Relaxed surfaces of PdSiS3 (C2/m)

Miller indices refer to the conventional cell with roughly a = 14.5 Å, b = 6.3 Å, c = 6.2 Å, beta = 117.0°. A slab's termination, or an adsorbate's site, needn't be the most stable one. Unless it was free, the lattice is the bulk crystal's, which may come from another functional.

A (001) slab (6 Pd, 18 S and 6 Si atoms), relaxed in r2SCAN:
30
Lattice="6.4511 0 0 -3.2256 7.5193 0 0 0 27.8664" pbc="T T F"
S 0 0.036 7.137
S 0 5.828 7.136
Si 0 1.53 8.665
S 1.606 2.929 8.66
S 4.845 2.929 8.66
Si 0 4.326 8.657
Pd -1.613 6.692 8.659
Pd 1.613 6.692 8.659
S 0 0.027 10.187
S 0 5.834 10.175
S 3.226 1.247 12.405
S 0 2.964 12.419
Pd 1.613 2.104 13.933
Pd 4.838 2.104 13.933
Si 0 4.467 13.941
S -1.607 5.864 13.933
S 1.607 5.864 13.933
Si 0 7.26 13.926
S 3.226 1.244 15.448
S 0 2.961 15.462
S 3.226 4.18 17.679
S 0 5.893 17.692
S 1.62 1.279 19.206
S 4.831 1.279 19.206
Si 3.226 2.677 19.202
Pd -1.613 5.035 19.208
Pd 1.613 5.035 19.208
Si 0 7.401 19.209
S 3.226 4.171 20.73
S 0 5.899 20.731
